Relaxed structures from a DFT study of interstitial H near the interface of Si4O5N2 on Si(001)

They can include metastable forms and reference structures, such as a clean host or a free molecule. Learned potentials proposed many of the starting structures, and made any amorphous part.

A periodic cell (H7N22O54Si154, net moment 1 μB), relaxed in r2SCAN:
237
Lattice="11.5491 0 0 0 11.5491 0 -0.5436 -0.5228 28.8671" pbc="T T T"
O 10.92 7.31 0.171
O 0.402 11.336 0.263
O 3.29 11.306 0.289
Si 10.31 11.419 0.519
Si 9.297 3.835 0.586
O 5.125 6.023 0.565
Si 4.55 7.535 0.629
Si 4.93 11.259 0.629
Si 2.195 3.548 0.664
Si 5.197 3.281 0.844
Si 9.474 7.455 1.032
Si 2.262 7.58 1.036
Si 1.841 11.342 1.113
O 5.596 8.096 1.74
Si 9.561 1.783 1.817
Si 5.465 5.247 2.023
Si 1.783 5.511 2.026
Si 9.551 9.589 1.974
Si 5.482 1.452 2.136
Si 1.832 1.816 2.228
Si 9.373 5.511 2.235
Si 5.543 9.663 2.266
Si 1.812 9.423 2.384
Si 7.581 1.718 3.258
Si 11.353 1.85 3.414
Si 7.378 5.609 3.411
Si 11.398 5.554 3.433
Si 7.611 9.651 3.392
Si 3.646 5.554 3.499
Si 11.337 9.453 3.525
Si 3.692 1.718 3.627
Si 3.698 9.552 3.724
Si 7.484 3.649 4.731
Si 7.495 7.607 4.71
Si 7.583 -0.067 4.82
Si 11.35 7.493 4.82
Si 11.363 11.444 4.793
Si 3.694 3.681 4.912
Si 11.372 3.697 4.861
Si 3.694 7.506 4.873
Si 3.647 11.434 5.043
Si 9.402 7.528 6.142
Si 9.475 -0.111 6.197
Si 1.742 3.681 6.235
Si 5.637 3.673 6.216
Si 9.405 3.698 6.159
Si 1.732 7.531 6.189
Si 5.636 7.553 6.185
Si 5.657 11.424 6.222
Si 1.674 11.426 6.252
Si 9.417 5.624 7.538
Si 1.709 9.469 7.537
Si 5.614 9.48 7.55
Si 9.44 9.475 7.51
Si 1.725 1.777 7.607
Si 5.621 1.766 7.59
Si 9.449 1.792 7.567
Si 1.74 5.625 7.575
Si 5.64 5.624 7.55
Si 3.677 1.753 8.92
Si 7.532 1.759 8.94
Si 3.692 5.633 8.916
Si 7.529 5.629 8.944
Si 11.351 5.628 8.924
Si 3.647 9.492 8.874
Si 7.535 9.488 8.909
Si 11.354 9.483 8.903
Si 11.362 1.777 8.952
Si -0.179 -0.161 10.31
Si 3.656 -0.168 10.284
Si 7.519 -0.161 10.318
Si -0.174 3.693 10.293
Si 3.682 3.677 10.26
Si 7.518 3.682 10.273
Si -0.177 7.584 10.271
Si 3.657 7.593 10.258
Si 7.529 7.581 10.278
Si 9.435 3.644 11.613
Si 1.77 3.657 11.634
Si 5.595 3.687 11.625
Si 9.46 7.607 11.624
Si 5.582 7.659 11.607
Si 1.759 -0.169 11.682
Si 5.562 -0.159 11.659
Si 9.451 -0.153 11.679
Si 1.745 7.56 11.65
Si 9.478 5.615 12.838
Si 5.536 5.696 12.846
Si 5.56 1.76 13.011
Si 1.753 5.589 12.959
Si 1.746 1.755 13.058
Si 9.439 1.761 13.053
Si 1.802 9.463 13.071
Si 5.613 9.525 13.106
Si 9.444 9.495 13.071
Si 7.513 5.774 14.044
Si -0.216 5.441 14.247
Si 3.692 5.675 14.308
Si -0.188 1.712 14.438
Si 7.475 1.729 14.38
Si 3.676 1.815 14.435
Si -0.153 9.42 14.391
Si 3.709 9.46 14.523
Si 7.553 9.623 14.514
Si 7.322 3.86 15.291
Si -0.128 7.368 15.524
Si 7.52 7.549 15.592
Si 3.612 3.808 15.746
Si -0.189 -0.238 15.802
Si 3.742 -0.1 15.813
Si -0.265 3.616 15.832
Si 3.729 7.478 15.871
Si 7.619 -0.016 16.05
Si 9.067 3.861 16.744
Si 5.619 4.446 16.805
Si 9.481 7.089 16.763
Si 5.771 6.795 16.947
Si 1.681 6.875 16.917
Si 1.748 0.187 17.007
H 1.724 1.685 17.045
Si 1.701 4.379 17.051
Si 5.585 -0.045 17.31
N 9.282 5.433 17.412
Si 9.675 -0.036 17.458
O 8.31 2.771 17.798
O 1.365 7.827 18.239
O 5.366 10.115 18.233
N 5.658 1.341 18.441
O 6.036 3.954 18.361
N 9.764 7.638 18.417
O 10.246 1.13 18.514
O 6.265 6.974 18.517
O 9.469 10.254 18.477
Si 6.904 2.605 18.61
O 1.982 3.73 18.553
Si 9.695 6.01 18.938
Si 1.848 -0.038 19.334
Si 9.37 8.942 19.41
O 11.126 5.448 19.463
N 3.557 -0.1 19.635
O 3.405 8.674 19.588
Si 4.425 9.943 19.564
Si 1.798 8.377 19.68
Si 4.545 1.321 19.792
N 1.047 1.501 19.949
Si 7.128 7.056 19.881
Si 10.868 1.35 20.005
Si 1.929 3.051 20.021
N 7.79 8.66 20.02
N 1.175 10.002 20.037
O 7.405 2.32 20.121
N 8.48 5.918 20.125
N 3.488 2.534 20.572
O 1.338 7.121 20.705
O 7.554 -0.309 20.82
Si 0.445 5.703 20.81
O 10.354 9.043 20.768
O 5.402 9.701 20.836
O 10.586 0.027 20.894
O 10.151 2.525 20.88
O 1.337 4.309 20.98
H 6.156 6.826 20.953
Si 7.009 9.738 21.074
Si -0.127 10.226 21.119
Si 7.048 1.182 21.238
N 5.367 1.159 21.357
Si 9.01 5.63 21.719
N 10.747 5.848 22.033
H 2.888 0.549 22.098
Si 3.881 1.629 22.067
O 8.635 4.147 22.249
Si 9.263 2.661 22.251
O 8.009 1.642 22.459
O 8.131 6.681 22.585
O 7.325 9.263 22.612
O 0.529 10.437 22.635
Si 7.254 7.81 23.32
O 5.671 7.396 23.369
O 10.208 2.4 23.539
O 3.947 2.065 23.645
H 1.431 4.965 23.668
Si 10.933 6.107 23.717
H 0.874 8.84 23.92
O 10.721 7.72 24.047
Si 1.024 10.988 24.087
N 0.856 5.478 24.324
O 3.244 8.013 24.31
O 2.522 -0.057 24.378
H 7.091 4.364 24.36
O 9.652 5.499 24.503
O 0.052 0.529 24.714
Si 4.747 7.471 24.687
N 0.906 9.313 24.834
Si 3.61 1.065 24.916
N 7.845 7.753 24.936
Si 10.468 1.678 24.954
N 7.117 4.942 25.189
Si 8.382 6.077 25.343
Si 10.801 8.694 25.337
O 4.93 0.267 25.396
O 4.616 6.002 25.381
Si 2.268 8.409 25.544
O 9.839 9.953 25.453
O 9.189 0.922 25.591
N 5.354 8.621 25.811
O 10.976 2.796 25.98
Si 1.349 5.515 25.983
Si 7.039 8.826 26.048
N 7.271 10.544 26.019
O 3.04 1.941 26.14
Si 5.744 5.123 26.194
O 1.847 7.042 26.253
Si 8.884 11.031 26.267
O 2.485 4.447 26.382
O 2.912 9.427 26.581
Si 5.928 -0.082 26.652
O 10.931 7.91 26.715
N 5.103 3.656 26.802
Si 3.411 3.274 27.036
N 0 5.25 27.006
N 8.878 6.188 26.957
Si 4.414 9.121 27.159
O 6.493 1.289 27.295
Si -0.399 3.608 27.367
O 6.303 6.038 27.424
Si 10.467 6.503 27.452
O 7.428 8.385 27.564
O 9.221 11.014 27.842
N 5.069 10.543 27.858
Si 6.084 2.738 27.951
Si 7.627 6.804 27.981
O 0.74 2.826 28.181
O 4.265 7.878 28.153
O 9.895 3.611 28.338
O 7.449 3.436 28.456
H 1.204 7.305 28.545
N 3.193 2.976 28.734

A periodic cell (H7N22O54Si154, charge +1), relaxed in r2SCAN:
237
Lattice="11.5491 0 0 0 11.5491 0 -0.5436 -0.5228 28.8671" pbc="T T T"
O 10.918 7.316 0.147
O 0.4 11.347 0.285
O 3.304 11.312 0.31
Si 10.306 11.42 0.504
Si 9.305 3.847 0.57
O 5.147 6.019 0.582
Si 4.943 11.258 0.646
Si 2.193 3.553 0.659
Si 4.564 7.526 0.656
Si 5.192 3.282 0.838
Si 9.481 7.454 1.011
Si 2.268 7.583 1.027
Si 1.846 11.348 1.118
Si 9.566 1.791 1.808
O 5.58 8.082 1.797
Si 5.472 5.238 2.037
Si 1.789 5.518 2.026
Si 9.552 9.586 1.964
Si 5.485 1.459 2.145
Si 1.837 1.822 2.232
Si 9.381 5.518 2.228
Si 5.539 9.66 2.29
Si 1.815 9.424 2.381
Si 7.588 1.72 3.264
Si 11.354 1.856 3.413
Si 7.391 5.606 3.416
Si 11.402 5.555 3.433
Si 7.617 9.652 3.395
Si 3.649 5.556 3.505
Si 11.337 9.453 3.518
Si 3.693 1.72 3.636
Si 3.69 9.557 3.737
Si 7.497 3.65 4.734
Si 7.497 7.608 4.707
Si 7.584 -0.066 4.821
Si 11.353 7.496 4.815
Si 11.361 11.446 4.786
Si 3.698 3.684 4.917
Si 11.377 3.699 4.862
Si 3.696 7.507 4.876
Si 3.642 11.439 5.051
Si 9.405 7.53 6.139
Si 9.477 -0.107 6.196
Si 1.744 3.681 6.238
Si 5.644 3.671 6.216
Si 9.413 3.698 6.165
Si 1.733 7.531 6.188
Si 5.639 7.553 6.186
Si 5.657 11.425 6.222
Si 1.667 11.431 6.253
Si 9.417 5.627 7.542
Si 1.706 9.472 7.536
Si 9.442 9.476 7.511
Si 1.723 1.778 7.612
Si 5.624 1.766 7.593
Si 9.452 1.792 7.572
Si 1.742 5.626 7.58
Si 5.647 5.624 7.553
Si 5.616 9.48 7.552
Si 3.678 1.753 8.921
Si 7.534 1.758 8.944
Si 3.696 5.632 8.916
Si 11.352 5.63 8.927
Si 3.647 9.495 8.87
Si 7.536 9.488 8.91
Si 11.355 9.483 8.904
Si 11.363 1.779 8.958
Si 7.531 5.629 8.95
Si -0.177 -0.162 10.311
Si 3.657 -0.168 10.282
Si 7.522 -0.161 10.319
Si -0.177 3.695 10.295
Si 3.683 3.677 10.26
Si 7.519 3.681 10.277
Si -0.176 7.586 10.273
Si 3.659 7.596 10.253
Si 7.529 7.582 10.281
Si 9.434 3.644 11.618
Si 1.769 3.658 11.636
Si 5.595 3.685 11.63
Si 9.46 7.606 11.629
Si 5.581 7.66 11.609
Si 1.761 -0.17 11.685
Si 5.562 -0.16 11.661
Si 9.454 -0.155 11.682
Si 1.746 7.56 11.654
Si 9.477 5.614 12.842
Si 5.534 5.696 12.848
Si 5.56 1.758 13.016
Si 1.752 5.587 12.961
Si 1.744 1.755 13.059
Si 9.44 1.76 13.056
Si 1.801 9.464 13.078
Si 5.612 9.525 13.11
Si 9.446 9.495 13.074
Si 7.512 5.774 14.043
Si -0.217 5.438 14.248
Si 3.69 5.672 14.308
Si -0.187 1.71 14.44
Si 7.476 1.725 14.382
Si 3.672 1.812 14.437
Si -0.154 9.421 14.397
Si 3.71 9.46 14.526
Si 7.553 9.626 14.514
Si 7.323 3.858 15.288
Si -0.129 7.365 15.524
Si 7.522 7.551 15.59
Si 3.608 3.807 15.747
Si -0.189 -0.236 15.81
Si 3.735 -0.101 15.819
Si -0.268 3.612 15.836
Si 3.728 7.475 15.87
Si 7.618 -0.014 16.058
Si 9.063 3.858 16.749
Si 5.617 4.445 16.801
Si 9.482 7.087 16.767
Si 5.77 6.798 16.943
Si 1.68 6.875 16.922
Si 1.744 0.178 17.022
H 1.729 1.676 17.049
Si 1.699 4.37 17.063
Si 5.58 -0.042 17.315
N 9.281 5.43 17.409
Si 9.675 -0.038 17.475
O 8.303 2.764 17.793
O 1.365 7.834 18.234
O 5.363 10.111 18.227
N 5.65 1.342 18.442
O 6.033 3.956 18.353
N 9.767 7.636 18.414
O 10.237 1.115 18.541
O 6.263 6.978 18.509
O 9.467 10.241 18.472
Si 6.897 2.605 18.612
O 1.978 3.717 18.557
Si 9.695 6.007 18.939
Si 1.837 -0.049 19.354
Si 9.378 8.936 19.418
O 11.127 5.445 19.457
N 3.552 -0.105 19.629
O 3.405 8.666 19.592
Si 4.419 9.94 19.558
Si 1.793 8.374 19.683
Si 4.536 1.319 19.797
Si 7.126 7.059 19.875
Si 10.863 1.327 20.038
N 1.04 1.489 19.959
Si 1.918 3.04 20.03
N 7.789 8.662 20.015
O 7.392 2.331 20.124
N 8.476 5.922 20.119
N 1.176 9.991 20.058
N 3.478 2.524 20.581
O 1.348 7.109 20.699
O 7.548 -0.299 20.801
Si 0.439 5.699 20.811
O 10.356 9.029 20.771
O 5.396 9.699 20.834
O 10.603 0.006 20.935
O 10.14 2.509 20.893
H 6.144 6.83 20.938
O 1.322 4.298 20.981
Si 7.008 9.749 21.057
Si 7.04 1.188 21.238
Si -0.116 10.196 21.173
N 5.359 1.151 21.359
Si 9.003 5.636 21.716
N 10.738 5.861 22.024
H 2.888 0.522 22.096
Si 3.87 1.612 22.075
O 8.61 4.156 22.233
Si 9.244 2.672 22.256
O 7.995 1.645 22.462
O 8.097 6.687 22.566
O 7.312 9.281 22.602
O 0.545 10.356 22.675
Si 7.25 7.829 23.302
O 5.632 7.451 23.361
H 3.255 8.636 23.511
O 10.173 2.459 23.557
O 3.933 2.039 23.654
H 1.258 4.765 23.715
Si 10.946 6.167 23.702
O 10.776 7.763 24.029
Si 0.992 10.917 24.15
N 0.866 5.496 24.297
O 3.235 8.087 24.31
O 2.523 -0.104 24.373
H 7.091 4.351 24.354
O 9.65 5.543 24.469
O 0.059 0.577 24.63
Si 4.825 7.463 24.745
Si 3.58 1.034 24.919
Si 10.479 1.693 24.938
N 7.814 7.751 24.919
N 0.853 9.49 25.114
N 7.1 4.957 25.163
Si 8.381 6.085 25.32
Si 10.865 8.752 25.311
O 4.907 0.253 25.425
O 4.593 6.011 25.389
O 9.769 9.92 25.424
O 9.209 0.932 25.596
Si 2.113 8.542 25.646
N 5.373 8.63 25.831
O 10.997 2.807 25.974
Si 1.353 5.531 25.954
Si 7.072 8.847 26.043
N 7.268 10.562 26.022
O 3.022 1.934 26.14
Si 5.745 5.112 26.192
O 1.9 7.059 26.187
Si 8.895 11.034 26.247
O 2.485 4.456 26.368
O 2.982 9.422 26.629
Si 5.929 -0.075 26.664
O 10.92 7.895 26.675
N 5.095 3.655 26.798
N 8.871 6.174 26.939
Si 3.397 3.271 27.022
N 0.019 5.266 27.002
Si 4.463 9.11 27.205
O 6.491 1.298 27.303
Si -0.39 3.623 27.354
O 6.296 6.041 27.41
Si 10.464 6.514 27.42
O 7.443 8.383 27.555
O 9.228 11.012 27.831
Si 6.081 2.746 27.95
N 5.107 10.538 27.893
Si 7.63 6.797 27.962
O 0.73 2.833 28.19
O 4.326 7.863 28.189
O 9.894 3.627 28.321
O 7.441 3.449 28.464
H 1.22 7.301 28.529
N 3.189 2.984 28.73

A periodic cell (H7N22O54Si154, charge +1), relaxed in r2SCAN:
237
Lattice="11.5491 0 0 0 11.5491 0 -0.5436 -0.5228 28.8671" pbc="T T T"
O 10.92 7.313 0.172
O 0.392 11.345 0.287
O 3.289 11.31 0.305
Si 10.3 11.421 0.52
Si 9.298 3.841 0.586
O 5.124 6.027 0.571
Si 4.55 7.54 0.635
Si 4.931 11.26 0.628
Si 2.192 3.549 0.661
Si 5.197 3.284 0.841
Si 9.473 7.455 1.027
Si 2.26 7.584 1.036
Si 1.839 11.346 1.122
Si 9.561 1.79 1.824
O 5.587 8.092 1.761
Si 5.463 5.251 2.025
Si 1.784 5.516 2.027
Si 9.549 9.586 1.977
Si 5.481 1.457 2.14
Si 1.833 1.82 2.235
Si 9.374 5.516 2.238
Si 5.538 9.664 2.271
Si 1.809 9.424 2.388
Si 7.58 1.718 3.269
Si 11.352 1.856 3.421
Si 7.379 5.61 3.414
Si 11.399 5.554 3.436
Si 7.608 9.654 3.396
Si 3.646 5.557 3.503
Si 11.335 9.456 3.527
Si 3.692 1.719 3.635
Si 3.694 9.556 3.73
Si 7.489 3.652 4.732
Si 7.492 7.61 4.708
Si 7.579 -0.066 4.825
Si 11.351 7.495 4.818
Si 11.36 11.447 4.793
Si 3.697 3.684 4.915
Si 11.375 3.7 4.867
Si 3.695 7.508 4.873
Si 3.643 11.437 5.048
Si 9.402 7.531 6.139
Si 9.474 -0.107 6.198
Si 1.745 3.682 6.238
Si 5.64 3.671 6.217
Si 9.407 3.7 6.164
Si 1.733 7.532 6.188
Si 5.635 7.554 6.186
Si 5.655 11.425 6.225
Si 1.67 11.431 6.254
Si 9.414 5.628 7.542
Si 1.706 9.473 7.537
Si 9.441 9.477 7.512
Si 1.724 1.779 7.612
Si 5.623 1.767 7.595
Si 9.45 1.794 7.573
Si 1.743 5.627 7.579
Si 5.645 5.625 7.553
Si 5.614 9.48 7.553
Si 3.678 1.754 8.922
Si 7.533 1.76 8.945
Si 3.696 5.633 8.916
Si 11.352 5.632 8.925
Si 3.646 9.496 8.872
Si 7.535 9.489 8.91
Si 11.355 9.484 8.904
Si 11.363 1.78 8.957
Si 7.53 5.63 8.95
Si -0.177 -0.16 10.31
Si 3.658 -0.167 10.283
Si 7.522 -0.16 10.319
Si -0.176 3.696 10.294
Si 3.683 3.679 10.261
Si 7.519 3.683 10.276
Si -0.175 7.586 10.272
Si 3.659 7.597 10.254
Si 7.53 7.583 10.28
Si 9.435 3.647 11.617
Si 1.77 3.661 11.635
Si 5.596 3.688 11.629
Si 9.461 7.607 11.628
Si 5.582 7.662 11.609
Si 1.762 -0.169 11.685
Si 5.563 -0.159 11.661
Si 9.454 -0.153 11.681
Si 1.747 7.561 11.653
Si 9.478 5.616 12.842
Si 5.536 5.698 12.847
Si 5.563 1.761 13.014
Si 1.754 5.589 12.962
Si 1.746 1.757 13.058
Si 9.441 1.762 13.054
Si 1.804 9.465 13.076
Si 5.614 9.526 13.109
Si 9.447 9.496 13.072
Si 7.513 5.777 14.044
Si -0.215 5.441 14.248
Si 3.693 5.676 14.309
Si -0.186 1.712 14.438
Si 7.478 1.729 14.38
Si 3.675 1.815 14.434
Si -0.152 9.421 14.393
Si 3.713 9.461 14.525
Si 7.555 9.626 14.512
Si 7.325 3.861 15.289
Si -0.126 7.368 15.525
Si 7.523 7.552 15.592
Si 3.613 3.809 15.746
Si -0.184 -0.237 15.803
Si 3.743 -0.098 15.815
Si -0.265 3.615 15.833
Si 3.732 7.478 15.872
Si 7.62 -0.013 16.053
Si 9.067 3.861 16.746
Si 5.621 4.446 16.805
Si 9.484 7.088 16.768
Si 5.774 6.799 16.949
Si 1.683 6.878 16.921
Si 1.75 0.187 17.011
H 1.731 1.686 17.034
Si 1.703 4.375 17.056
Si 5.584 -0.042 17.315
N 9.284 5.433 17.411
Si 9.678 -0.036 17.463
O 8.308 2.767 17.79
O 1.366 7.829 18.238
O 5.364 10.114 18.227
N 5.657 1.343 18.439
O 6.04 3.956 18.356
N 9.765 7.639 18.416
O 10.249 1.132 18.51
O 6.267 6.973 18.516
O 9.467 10.251 18.471
Si 6.905 2.604 18.611
O 1.984 3.727 18.552
Si 9.695 6.01 18.941
Si 1.849 -0.037 19.34
Si 9.37 8.942 19.412
O 11.128 5.449 19.461
N 3.559 -0.099 19.631
O 3.406 8.674 19.582
Si 4.425 9.943 19.564
Si 1.799 8.378 19.683
Si 4.545 1.323 19.794
N 1.048 1.501 19.948
Si 7.128 7.057 19.884
Si 10.868 1.351 20.006
Si 1.93 3.051 20.025
N 7.79 8.66 20.02
N 1.176 10.003 20.037
O 7.408 2.32 20.119
N 8.48 5.918 20.125
N 3.489 2.534 20.574
O 1.338 7.122 20.703
O 7.555 -0.308 20.817
Si 0.445 5.703 20.81
O 10.355 9.043 20.766
O 5.403 9.701 20.833
O 10.585 0.026 20.889
O 10.152 2.526 20.879
O 1.337 4.309 20.978
H 6.152 6.826 20.952
Si 7.01 9.739 21.074
Si -0.127 10.227 21.12
Si 7.05 1.182 21.238
N 5.369 1.161 21.356
Si 9.009 5.63 21.721
N 10.747 5.85 22.033
H 2.892 0.549 22.098
Si 3.884 1.631 22.07
O 8.635 4.148 22.249
Si 9.264 2.662 22.252
O 8.012 1.641 22.458
O 8.13 6.682 22.586
O 7.326 9.264 22.612
O 0.529 10.439 22.635
Si 7.254 7.812 23.321
O 5.671 7.399 23.372
O 10.209 2.402 23.541
O 3.947 2.066 23.648
H 1.439 4.979 23.669
Si 10.933 6.11 23.717
H 0.876 8.841 23.921
O 10.717 7.723 24.047
Si 1.024 10.989 24.088
N 0.856 5.483 24.327
O 3.243 8.016 24.314
O 2.521 -0.056 24.381
H 7.09 4.364 24.364
O 9.654 5.501 24.506
O 0.05 0.529 24.716
Si 4.745 7.474 24.688
N 0.906 9.314 24.835
Si 3.609 1.066 24.917
N 7.845 7.754 24.938
Si 10.468 1.679 24.953
N 7.117 4.941 25.193
Si 8.382 6.078 25.342
Si 10.801 8.696 25.336
O 4.929 0.27 25.402
O 4.614 6.004 25.384
Si 2.267 8.411 25.547
O 9.838 9.954 25.459
O 9.188 0.926 25.596
N 5.354 8.621 25.816
O 10.976 2.796 25.983
Si 1.349 5.519 25.984
Si 7.039 8.828 26.05
N 7.27 10.546 26.024
O 3.04 1.941 26.145
Si 5.743 5.126 26.194
O 1.85 7.044 26.261
Si 8.883 11.034 26.267
O 2.482 4.449 26.389
O 2.91 9.427 26.589
Si 5.928 -0.079 26.654
O 10.931 7.911 26.715
N 5.102 3.658 26.806
Si 3.409 3.276 27.035
N 0.001 5.252 27.01
N 8.877 6.188 26.959
Si 4.414 9.124 27.16
O 6.493 1.29 27.304
Si -0.401 3.61 27.366
O 6.299 6.037 27.43
Si 10.466 6.505 27.451
O 7.427 8.387 27.568
O 9.218 11.019 27.846
Si 6.084 2.742 27.949
N 5.068 10.547 27.863
Si 7.624 6.805 27.978
O 0.731 2.823 28.189
O 4.272 7.889 28.169
O 9.895 3.616 28.344
O 7.444 3.439 28.471
H 1.203 7.307 28.545
N 3.19 2.978 28.738

A periodic cell (H7N22O54Si154, charge +1), relaxed in r2SCAN:
237
Lattice="11.5491 0 0 0 11.5491 0 -0.5436 -0.5228 28.8671" pbc="T T T"
O 10.918 7.342 0.168
O 3.297 11.317 0.305
O 0.39 11.35 0.292
Si 10.297 11.43 0.502
Si 2.208 3.542 0.647
Si 9.296 3.848 0.61
O 5.131 6.031 0.576
Si 4.558 7.545 0.639
Si 4.94 11.259 0.604
Si 5.216 3.284 0.828
Si 9.476 7.461 1.022
Si 2.262 7.595 1.023
Si 1.842 11.347 1.111
Si 9.56 1.789 1.827
O 5.553 8.078 1.817
Si 5.466 5.25 2.025
Si 1.789 5.519 2.01
Si 9.547 9.594 1.967
Si 5.487 1.455 2.131
Si 1.839 1.82 2.229
Si 9.364 5.53 2.249
Si 5.535 9.668 2.268
Si 1.814 9.428 2.384
Si 7.58 1.72 3.268
Si 11.357 1.859 3.416
Si 7.373 5.62 3.423
Si 11.402 5.556 3.426
Si 7.609 9.659 3.389
Si 3.643 5.561 3.497
Si 11.335 9.461 3.516
Si 3.698 1.723 3.627
Si 3.693 9.572 3.731
Si 7.489 3.656 4.731
Si 7.488 7.62 4.709
Si 7.577 -0.064 4.822
Si 11.352 7.499 4.807
Si 11.362 11.45 4.787
Si 3.697 3.688 4.909
Si 11.377 3.704 4.86
Si 3.696 7.516 4.865
Si 3.643 11.448 5.05
Si 9.403 7.534 6.132
Si 9.474 -0.104 6.192
Si 1.745 3.685 6.234
Si 5.639 3.675 6.214
Si 9.41 3.703 6.159
Si 1.733 7.537 6.18
Si 5.632 7.561 6.186
Si 5.655 11.429 6.224
Si 1.668 -0.112 6.252
Si 9.416 5.631 7.537
Si 1.705 9.476 7.532
Si 9.442 9.479 7.506
Si 1.722 1.783 7.61
Si 5.623 1.771 7.593
Si 9.45 1.796 7.568
Si 1.742 5.631 7.573
Si 5.645 5.629 7.55
Si 5.612 9.485 7.553
Si 3.676 1.756 8.918
Si 7.534 1.763 8.942
Si 3.695 5.636 8.912
Si 7.532 5.632 8.947
Si 11.351 5.634 8.922
Si 3.643 9.499 8.868
Si 7.537 9.491 8.907
Si 11.354 9.487 8.9
Si 11.361 1.782 8.955
Si 3.657 7.599 10.249
Si -0.178 -0.159 10.307
Si 3.655 -0.165 10.279
Si 7.523 -0.158 10.316
Si -0.178 3.698 10.292
Si 3.681 3.681 10.256
Si 7.522 3.684 10.274
Si -0.177 7.589 10.27
Si 7.532 7.585 10.278
Si 9.435 3.645 11.62
Si 1.769 3.661 11.632
Si 5.595 3.69 11.622
Si 1.746 7.561 11.65
Si 9.462 7.608 11.63
Si 5.581 7.664 11.601
Si 1.76 -0.168 11.681
Si 5.562 -0.158 11.654
Si 9.454 -0.153 11.681
Si 9.479 5.615 12.844
Si 5.533 5.7 12.838
Si 5.562 1.761 13.006
Si 1.752 5.589 12.957
Si 1.743 1.756 13.055
Si 9.441 1.759 13.06
Si 1.802 9.465 13.073
Si 5.614 9.527 13.103
Si 9.448 9.499 13.077
Si 7.508 5.78 14.035
Si -0.212 5.438 14.25
Si 3.692 5.676 14.3
Si -0.181 1.709 14.444
Si 7.47 1.727 14.38
Si 3.676 1.816 14.426
Si -0.149 9.419 14.398
Si 3.713 9.455 14.518
Si 7.549 9.625 14.513
Si 7.32 3.864 15.279
Si -0.126 7.364 15.528
Si 7.519 7.55 15.589
Si 3.61 3.808 15.737
Si -0.176 -0.241 15.815
Si 3.748 -0.1 15.803
Si -0.262 3.612 15.84
Si 3.731 7.474 15.868
Si 7.611 -0.014 16.061
Si 9.063 3.864 16.732
Si 5.614 4.444 16.797
Si 9.479 7.086 16.762
Si 5.771 6.794 16.945
Si 1.686 6.877 16.922
Si 1.771 0.189 17.015
H 1.749 1.686 17.048
Si 1.712 4.376 17.06
Si 5.565 -0.059 17.326
N 9.276 5.431 17.409
Si 9.673 -0.031 17.459
O 8.283 2.754 17.755
O 1.381 7.83 18.24
O 5.297 10.123 18.261
O 6.014 3.933 18.357
N 9.759 7.642 18.409
O 10.239 1.152 18.5
N 5.629 1.321 18.484
O 6.256 6.964 18.515
O 9.448 10.261 18.472
Si 6.897 2.594 18.593
O 2.034 3.726 18.563
Si 9.687 6.013 18.938
Si 1.836 -0.047 19.344
Si 9.353 8.943 19.403
O 11.119 5.448 19.461
O 3.389 8.669 19.639
Si 4.407 9.928 19.623
Si 1.777 8.376 19.694
N 3.531 -0.106 19.775
Si 4.538 1.274 19.834
N 1.051 1.513 19.919
Si 7.118 7.049 19.883
Si 10.865 1.367 19.992
Si 1.879 3.073 20.031
N 7.77 8.659 20.008
N 1.144 10.003 20.017
O 7.455 2.309 20.085
N 8.474 5.923 20.12
N 3.467 2.553 20.631
O 1.321 7.122 20.706
O 7.548 -0.323 20.808
Si 0.413 5.717 20.824
O 10.328 9.052 20.758
O 10.569 0.04 20.858
O 10.191 2.552 20.884
H 6.136 6.821 20.945
O 5.405 9.724 20.875
O 1.323 4.321 20.977
Si 7.016 9.716 21.098
Si -0.154 10.23 21.12
Si 7.16 1.183 21.215
N 5.452 1.26 21.383
Si 9.008 5.653 21.724
N 10.736 5.872 22.039
Si 4.223 2.12 22.071
O 8.61 4.161 22.213
Si 9.307 2.712 22.262
O 8.082 1.643 22.441
H 1.208 1.32 22.532
O 8.104 6.686 22.569
O 7.346 9.262 22.624
O 0.502 10.473 22.618
Si 7.252 7.806 23.344
O 5.666 7.413 23.361
Si 1.071 0.217 23.497
O 3.947 2.164 23.615
O 10.198 2.504 23.575
H 1.635 5.659 23.72
Si 10.918 6.21 23.733
H 1.007 9.241 23.933
O 10.57 7.795 23.972
O 2.566 0.053 24.166
O 3.246 7.969 24.332
H 7.155 4.312 24.392
N 0.854 5.62 24.367
O 9.674 5.503 24.505
O 0.078 0.657 24.683
Si 4.746 7.468 24.694
Si 3.623 1.053 24.891
N 7.832 7.724 24.95
N 0.919 9.191 24.941
Si 10.45 1.731 24.976
N 7.152 4.913 25.202
O 4.96 0.281 25.336
Si 10.88 8.723 25.284
O 4.652 5.974 25.353
Si 8.404 6.067 25.353
O 9.834 9.931 25.469
O 9.181 0.919 25.56
Si 2.24 8.382 25.565
N 5.375 8.605 25.819
O 10.883 2.838 26.04
Si 1.368 5.556 26.029
N 7.281 10.537 26.012
O 3.067 1.932 26.108
Si 7.056 8.818 26.055
Si 5.766 5.113 26.186
Si 8.908 11.019 26.243
O 2.466 4.41 26.361
O 2.008 6.998 26.385
Si 5.942 -0.088 26.626
O 2.946 9.398 26.596
O 10.928 7.871 26.657
N 5.113 3.647 26.791
Si 3.417 3.272 27.017
N 0.019 5.26 27.041
N 8.882 6.161 26.974
Si 4.429 9.113 27.153
O 6.491 1.291 27.268
Si -0.396 3.635 27.408
O 6.306 6.023 27.427
Si 10.472 6.522 27.442
O 7.445 8.379 27.573
O 9.212 -0.496 27.838
N 5.074 10.559 27.839
Si 6.104 2.735 27.931
Si 7.63 6.795 27.976
O 0.749 2.808 28.177
O 4.354 7.911 28.211
O 7.481 3.413 28.439
O 9.951 3.666 28.452
H 1.182 7.343 28.55
N 3.208 2.966 28.723
